Relaxed surfaces of Bi6WO12 (R-3)

Miller indices refer to the conventional cell with roughly a = 10.4 Å, c = 9.5 Å. A slab's termination, or an adsorbate's site, needn't be the most stable one. Unless it was free, the lattice is the bulk crystal's, which may come from another functional.

A (14-50) slab (30 Bi, 60 O and 5 W atoms), relaxed in r2SCAN+rVV10:
95
Lattice="9.3149 0 0 -3.105 15.8211 0 0 0 26.5385" pbc="T T F"
Bi 3.363 1.007 7.518
Bi 3.15 14.677 7.545
O 5.769 0.859 7.794
O 0.624 14.816 7.777
O 5.159 15.08 8.21
O 1.318 0.701 8.257
O 3.698 1.902 9.357
Bi 6.344 2.275 9.436
Bi 2.991 4.445 9.409
Bi 0.133 6.646 9.431
O 2.697 13.861 9.38
W -2.965 15.773 9.441
Bi 0.182 13.528 9.477
O -1.867 14.21 9.601
O 8.362 1.529 9.652
O 0.554 4.639 9.674
O 2.55 6.512 9.753
O 5.047 4.752 10.064
O 7.433 6.226 10.144
O 5.276 14.837 10.915
O 1.099 0.756 11.004
O 5.869 1.009 11.034
O 0.626 14.851 11.015
Bi 6.156 12.459 11.248
Bi 0.053 3.263 11.332
O 2.63 3.614 11.3
O 7.217 3.793 11.293
W 6.186 5.569 11.334
O 0.473 7.588 11.262
Bi 3.063 7.914 11.295
Bi 3.208 1.159 11.413
O 5.107 7.087 11.446
Bi -0.167 10.19 11.432
Bi 3.143 14.614 11.378
O -0.429 12.309 11.623
O 6.791 10.404 11.731
O 4.096 12.191 11.868
O 1.913 10.554 11.993
O 5.222 4.629 12.785
O 7.253 6.215 12.827
O 2.63 6.722 12.944
O 0.551 4.671 13.012
O 4.178 9.684 13.114
Bi 9.285 0.034 13.212
Bi 6.272 2.304 13.207
Bi 6.241 9.005 13.234
O 6.666 13.213 13.168
Bi 3.042 4.476 13.332
Bi 0.029 6.747 13.327
W 3.105 11.301 13.269
Bi -0.031 13.597 13.305
O -0.456 9.389 13.37
O 2.032 12.917 13.424
O 8.764 2.109 13.526
O 6.684 0.058 13.595
O 2.061 0.566 13.711
O 4.093 2.151 13.753
O 4.297 12.047 14.545
O 2.114 10.411 14.67
O -0.581 12.197 14.807
O 6.639 10.293 14.915
Bi 6.107 5.621 15.125
Bi 6.377 12.411 15.106
O 1.103 15.515 15.093
W 3.129 1.212 15.204
O 2.098 2.988 15.245
O 6.685 3.167 15.238
Bi -0.053 3.518 15.207
Bi 3.067 7.988 15.161
Bi 3.147 14.688 15.244
Bi 0.054 10.143 15.29
O 5.737 15.014 15.277
O 3.445 5.772 15.504
O -1.099 6.025 15.534
O 5.584 7.751 15.524
O 0.934 7.764 15.623
O 1.882 0.554 16.395
O 4.268 2.029 16.475
O 6.765 0.269 16.785
O 8.761 2.142 16.865
O 0.952 5.252 16.887
O -1.238 8.391 16.938
Bi 9.182 0.135 17.107
Bi 6.324 2.335 17.13
Bi 2.971 4.506 17.102
W -0.14 6.829 17.098
Bi 6.028 9.073 17.061
O 5.617 4.878 17.182
O 3.513 8.74 17.158
O 7.997 6.08 18.282
O 1.051 7.521 18.329
O 3.545 5.921 18.745
O 5.586 7.785 18.761
Bi 5.952 5.773 19.021
Bi 3.059 7.925 18.993

A (14-50) slab with CO added as an adsorbate (30 Bi, 1 C, 61 O and 5 W atoms), relaxed in r2SCAN+rVV10 with the first 53 atoms held:
97
Lattice="9.3149 0 0 -3.105 15.8211 0 0 0 26.5385" pbc="T T F"
Bi 3.363 1.007 6.268
Bi 3.15 14.677 6.295
O 5.769 0.859 6.544
O 0.624 14.816 6.527
O 1.318 0.701 7.007
O 5.159 15.08 6.96
O 3.698 1.902 8.107
O 2.697 13.861 8.13
Bi 6.344 2.275 8.186
Bi 2.991 4.445 8.159
Bi 0.133 6.646 8.181
Bi 0.182 13.528 8.227
W -2.965 15.773 8.191
O 8.362 1.529 8.402
O 0.554 4.639 8.424
O -1.867 14.21 8.351
O 2.55 6.512 8.503
O 5.047 4.752 8.814
O 7.433 6.226 8.894
O 5.276 14.837 9.665
O 1.099 0.756 9.754
O 5.869 1.009 9.784
O 0.626 14.851 9.765
O 7.217 3.793 10.043
O 0.473 7.588 10.012
Bi 3.063 7.914 10.045
Bi 6.156 12.459 9.998
Bi 0.053 3.263 10.082
O 2.63 3.614 10.05
W 6.186 5.569 10.084
Bi 3.143 14.614 10.128
Bi 3.208 1.159 10.163
O 5.107 7.087 10.196
Bi -0.167 10.19 10.182
O -0.429 12.309 10.373
O 6.791 10.404 10.481
O 4.096 12.191 10.618
O 1.913 10.554 10.743
O 5.222 4.629 11.535
O 7.253 6.215 11.577
O 2.63 6.722 11.694
O 0.551 4.671 11.762
O 4.178 9.684 11.864
O 6.666 13.213 11.918
Bi 9.285 0.034 11.962
Bi 6.272 2.304 11.957
Bi 6.241 9.005 11.984
W 3.105 11.301 12.019
Bi 3.042 4.476 12.082
Bi 0.029 6.747 12.077
O -0.456 9.389 12.12
Bi -0.031 13.597 12.055
O 2.032 12.917 12.174
O 6.682 0.06 12.345
O 8.763 2.109 12.276
O 2.061 0.561 12.455
O 4.091 2.152 12.501
O 4.295 12.046 13.296
O 2.112 10.412 13.42
O -0.579 12.196 13.557
O 6.639 10.293 13.664
O 1.099 15.512 13.84
Bi 6.108 5.62 13.879
Bi 3.072 7.986 13.91
Bi 6.375 12.412 13.856
W 3.126 1.213 13.953
O 2.093 2.986 13.988
O 6.684 3.164 13.988
Bi -0.053 3.518 13.953
Bi 0.054 10.147 14.038
Bi 3.143 14.689 13.994
O 5.736 15.013 14.026
O 3.454 5.774 14.259
O -1.097 6.029 14.291
O 5.59 7.751 14.273
O 0.939 7.763 14.373
O 1.875 0.556 15.139
O 4.263 2.024 15.221
O 6.77 0.268 15.534
O 8.764 2.147 15.62
O 0.954 5.25 15.638
O -1.236 8.39 15.697
W -0.132 6.838 15.844
Bi 6.024 9.072 15.815
Bi 9.176 0.135 15.856
Bi 6.319 2.337 15.883
Bi 2.971 4.509 15.86
O 5.637 4.874 15.938
O 3.526 8.738 15.909
O 8.018 6.081 17.046
O 1.065 7.525 17.073
O 3.55 5.915 17.493
O 5.595 7.777 17.509
Bi 3.073 7.918 17.745
Bi 5.973 5.765 17.778
C -0.511 3.608 18.248
O 0.61 3.688 18.347

A (14-50) slab with CO added as an adsorbate (30 Bi, 1 C, 61 O and 5 W atoms), relaxed in r2SCAN+rVV10 with the first 53 atoms held:
97
Lattice="9.3149 0 0 -3.105 15.8211 0 0 0 26.5385" pbc="T T F"
Bi 3.363 1.007 6.268
Bi 3.15 14.677 6.295
O 5.769 0.859 6.544
O 0.624 14.816 6.527
O 1.318 0.701 7.007
O 5.159 15.08 6.96
O 3.698 1.902 8.107
O 2.697 13.861 8.13
Bi 6.344 2.275 8.186
Bi 2.991 4.445 8.159
Bi 0.133 6.646 8.181
Bi 0.182 13.528 8.227
W -2.965 15.773 8.191
O 8.362 1.529 8.402
O 0.554 4.639 8.424
O -1.867 14.21 8.351
O 2.55 6.512 8.503
O 5.047 4.752 8.814
O 7.433 6.226 8.894
O 5.276 14.837 9.665
O 1.099 0.756 9.754
O 5.869 1.009 9.784
O 0.626 14.851 9.765
O 7.217 3.793 10.043
O 0.473 7.588 10.012
Bi 3.063 7.914 10.045
Bi 6.156 12.459 9.998
Bi 0.053 3.263 10.082
O 2.63 3.614 10.05
W 6.186 5.569 10.084
Bi 3.143 14.614 10.128
Bi 3.208 1.159 10.163
O 5.107 7.087 10.196
Bi -0.167 10.19 10.182
O -0.429 12.309 10.373
O 6.791 10.404 10.481
O 4.096 12.191 10.618
O 1.913 10.554 10.743
O 5.222 4.629 11.535
O 7.253 6.215 11.577
O 2.63 6.722 11.694
O 0.551 4.671 11.762
O 4.178 9.684 11.864
O 6.666 13.213 11.918
Bi 9.285 0.034 11.962
Bi 6.272 2.304 11.957
Bi 6.241 9.005 11.984
W 3.105 11.301 12.019
Bi 3.042 4.476 12.082
Bi 0.029 6.747 12.077
O -0.456 9.389 12.12
Bi -0.031 13.597 12.055
O 2.032 12.917 12.174
O 6.672 0.064 12.35
O 8.77 2.113 12.291
O 2.066 0.533 12.414
O 4.078 2.145 12.487
O 4.29 12.045 13.306
O 2.104 10.43 13.421
O -0.565 12.2 13.578
O 6.633 10.301 13.663
O 1.062 15.423 13.759
W 3.133 1.162 13.933
Bi 6.056 5.598 13.946
Bi 3.073 7.937 13.903
Bi 6.356 12.421 13.856
O 2.097 2.964 13.998
O 6.664 3.164 13.989
Bi -0.051 3.5 13.963
Bi 0.057 10.191 14.015
Bi 3.131 14.686 13.992
O 5.736 14.998 14.017
O 3.516 5.775 14.293
O 5.654 7.758 14.311
O -1.043 6.059 14.401
O 0.987 7.706 14.402
O 1.863 0.527 15.103
O 4.312 1.858 15.17
O 6.779 0.264 15.53
O 8.757 2.144 15.611
Bi 9.16 0.131 15.849
Bi 2.573 4.563 15.837
O -1.207 8.472 15.842
Bi 5.891 9.12 15.838
Bi 6.29 2.34 15.886
W -0.223 6.954 15.879
O 3.581 8.744 15.919
O 5.862 4.879 15.954
O 1.181 7.354 17.036
O -1.154 6.04 17.119
O 3.62 5.921 17.528
O 5.646 7.797 17.522
Bi 5.896 5.757 17.791
Bi 3.093 7.915 17.773
O 1.03 4.199 18.588
C 1.134 5.195 19.176
O 1.238 6.165 19.808

A (14-50) slab (30 Bi, 60 O and 5 W atoms), relaxed in HSE06+D4 with the first 53 atoms held:
95
Lattice="9.3149 0 0 -3.105 15.8211 0 0 0 26.5385" pbc="T T F"
Bi 3.363 1.007 6.268
Bi 3.15 14.677 6.295
O 5.769 0.859 6.544
O 0.624 14.816 6.527
O 1.318 0.701 7.007
O 5.159 15.08 6.96
O 3.698 1.902 8.107
O 2.697 13.861 8.13
Bi 6.344 2.275 8.186
Bi 2.991 4.445 8.159
Bi 0.133 6.646 8.181
Bi 0.182 13.528 8.227
W -2.965 15.773 8.191
O 8.362 1.529 8.402
O 0.554 4.639 8.424
O -1.867 14.21 8.351
O 2.55 6.512 8.503
O 5.047 4.752 8.814
O 7.433 6.226 8.894
O 5.276 14.837 9.665
O 1.099 0.756 9.754
O 5.869 1.009 9.784
O 0.626 14.851 9.765
O 7.217 3.793 10.043
O 0.473 7.588 10.012
Bi 3.063 7.914 10.045
Bi 6.156 12.459 9.998
Bi 0.053 3.263 10.082
O 2.63 3.614 10.05
W 6.186 5.569 10.084
Bi 3.143 14.614 10.128
Bi 3.208 1.159 10.163
O 5.107 7.087 10.196
Bi -0.167 10.19 10.182
O -0.429 12.309 10.373
O 6.791 10.404 10.481
O 4.096 12.191 10.618
O 1.913 10.554 10.743
O 5.222 4.629 11.535
O 7.253 6.215 11.577
O 2.63 6.722 11.694
O 0.551 4.671 11.762
O 4.178 9.684 11.864
O 6.666 13.213 11.918
Bi 9.285 0.034 11.962
Bi 6.272 2.304 11.957
Bi 6.241 9.005 11.984
W 3.105 11.301 12.019
Bi 3.042 4.476 12.082
Bi 0.029 6.747 12.077
O -0.456 9.389 12.12
Bi -0.031 13.597 12.055
O 2.032 12.917 12.174
O 6.688 0.078 12.347
O 8.785 2.1 12.273
O 2.064 0.547 12.455
O 4.102 2.137 12.479
O 4.292 12.035 13.282
O 2.107 10.429 13.406
O -0.576 12.189 13.539
O 6.629 10.3 13.636
Bi 6.362 12.394 13.825
O 1.1 15.514 13.811
W 3.132 1.212 13.927
O 2.092 2.959 13.945
Bi -0.038 3.487 13.927
Bi 6.138 5.626 13.865
Bi 3.069 7.958 13.905
O 6.695 3.142 13.965
Bi 0.067 10.167 14.006
Bi 3.128 14.716 13.977
O 5.762 15.041 14.01
O 3.447 5.782 14.247
O -1.086 6.03 14.272
O 5.614 7.731 14.254
O 0.956 7.738 14.358
O 1.912 0.557 15.134
O 4.278 2.014 15.179
O 6.755 0.268 15.512
O 8.773 2.12 15.569
O 0.971 5.258 15.627
O -1.223 8.369 15.679
Bi 9.223 0.139 15.822
Bi 6.323 2.314 15.834
Bi 2.974 4.538 15.843
W -0.12 6.827 15.823
Bi 6.048 9.031 15.796
O 5.645 4.901 15.903
O 3.53 8.693 15.89
O 8.036 6.061 17.01
O 1.055 7.528 17.054
O 3.54 5.911 17.461
O 5.619 7.755 17.475
Bi 6.012 5.763 17.729
Bi 3.054 7.898 17.711
